Relaxed structures from a DFT study of the aqueous cleavage of the In-As bond of In(OH)2(H2O)-AsH2 (a cluster model of InAs) by HCl; 3 further explicit waters, its parts already together

They can include metastable forms and fragments. Learned potentials proposed many of the starting structures.

The reactants' complex (1 As, 1 Cl, 13 H, 1 In and 6 O atoms, singlet), relaxed in B3LYP-D4 in a continuum of water:
22
pbc="F F F"
O -0.523 2.42 0.726
In 0.166 0.562 1.333
O 1.485 0.324 -0.489
O -1.55 -0.505 0.407
As 1.1 -0.811 3.299
Cl 1.013 -2.309 -2.028
O -0.578 -3.009 0.593
O 0.075 2.203 -1.856
O -1.364 -0.159 -2.243
H -0.112 3.128 1.246
H 1.174 0.993 -1.15
H -1.57 -0.344 -0.583
H -1.332 -1.474 0.504
H 2.037 0.317 3.723
H -0.015 -0.33 4.224
H 0.046 -2.915 1.331
H -0.023 -2.895 -0.217
H 1.382 -0.557 -0.939
H -0.186 2.484 -0.932
H 0.321 3.003 -2.343
H -0.652 -0.83 -2.34
H -0.894 0.704 -2.267

The products' complex (1 As, 1 Cl, 13 H, 1 In and 6 O atoms, singlet), relaxed in B3LYP-D4 in a continuum of water:
22
pbc="F F F"
O -0.018 -2.65 -1.213
In 1.09 -1.286 -0.158
O -0.241 -0.672 1.462
O 1.394 0.406 -1.282
As 1.861 1.884 2.223
Cl 3.007 -2.127 1.013
O -2.615 -2.002 -1.315
O -2.334 0.224 0.249
O -0.805 1.95 -1.219
H 0.105 -3.539 -0.845
H 0.188 0.084 1.922
H 0.023 1.394 -1.28
H 2.097 0.935 -0.87
H 2.972 1.932 3.263
H 1.545 3.369 2.331
H -2.836 -1.84 -2.244
H -1.654 -2.275 -1.316
H -1.106 -0.303 1.049
H -1.88 0.89 -0.327
H -2.524 -0.541 -0.351
H 2.808 2.061 1.044
H -1.076 2.105 -2.136

An intermediate (1 As, 1 Cl, 13 H, 1 In and 6 O atoms, singlet), relaxed in B3LYP-D4 in a continuum of water:
22
pbc="F F F"
O -0.746 -1.558 0.29
In -1.701 0.309 -0.428
O 2.02 0.562 -1.425
O -0.029 1.532 -0.006
As -2.727 -0.034 -2.779
Cl -3.115 0.658 1.553
O 1.257 -2.035 -1.395
O 0.871 1.341 2.484
O 0.206 -1.264 2.756
H 0.018 -1.807 -0.308
H 1.259 0.973 -0.92
H 1.016 -1.77 2.921
H -0.215 2.449 -0.262
H -1.408 0.361 -3.44
H -3.244 1.403 -2.802
H 1.981 -2.566 -1.031
H 1.612 -1.108 -1.453
H -0.367 -1.482 1.216
H 0.512 1.472 1.557
H 0.334 1.918 3.048
H 1.978 0.955 -2.31
H 0.49 -0.311 2.736

An intermediate (1 As, 1 Cl, 13 H, 1 In and 6 O atoms, singlet), relaxed in B3LYP-D4 in a continuum of water:
22
pbc="F F F"
O -0.156 -1.856 -0.743
In 0.99 -0.761 0.612
O -0.866 -0.741 1.955
O 0.965 1.299 0.914
As 3.134 -0.593 -1.176
Cl 2.178 -2.064 2.309
O -2.359 -0.704 -1.667
O -2.784 0.574 0.724
O -1.187 2.795 0.548
H 0.413 -2.146 -1.472
H -1.641 -0.266 1.512
H -0.349 2.262 0.698
H 1.736 1.69 0.476
H 3.916 -1.844 -1.482
H 4.265 0.344 -0.842
H -1.502 -1.131 -1.369
H -2.106 -0.092 -2.374
H -1.188 -1.632 2.168
H -2.312 1.441 0.65
H -2.716 0.173 -0.178
H 2.823 -0.134 -2.577
H -1.253 3.387 1.311

An intermediate (1 As, 1 Cl, 13 H, 1 In and 6 O atoms, singlet), relaxed in B3LYP-D4 in a continuum of water:
22
pbc="F F F"
O -0.155 -1.844 -0.748
In 0.992 -0.756 0.61
O -0.861 -0.739 1.958
O 0.97 1.304 0.916
As 3.141 -0.589 -1.174
Cl 2.18 -2.066 2.302
O -2.379 -0.719 -1.655
O -2.784 0.573 0.732
O -1.186 2.79 0.533
H 0.413 -2.129 -1.481
H -1.638 -0.266 1.517
H -0.347 2.261 0.688
H 1.739 1.695 0.474
H 3.774 -1.871 -1.648
H 4.372 0.159 -0.735
H -1.514 -1.136 -1.364
H -2.141 -0.11 -2.37
H -1.18 -1.629 2.173
H -2.309 1.437 0.648
H -2.724 0.165 -0.168
H 2.889 0.08 -2.499
H -1.252 3.391 1.291

A reactant or product on its own (1 Cl, 4 H, 1 In and 3 O atoms, singlet), relaxed in B3LYP-D4 in a continuum of water:
9
pbc="F F F"
O -0.54 -1.529 -0.336
In 0.323 0.473 0.236
O 0.394 1.454 -1.547
O -1.108 1.11 1.537
Cl 2.423 -0.274 1.128
H -1.506 -1.578 -0.226
H -0.366 -1.785 -1.26
H -0.872 0.84 2.438
H 1.251 1.289 -1.971
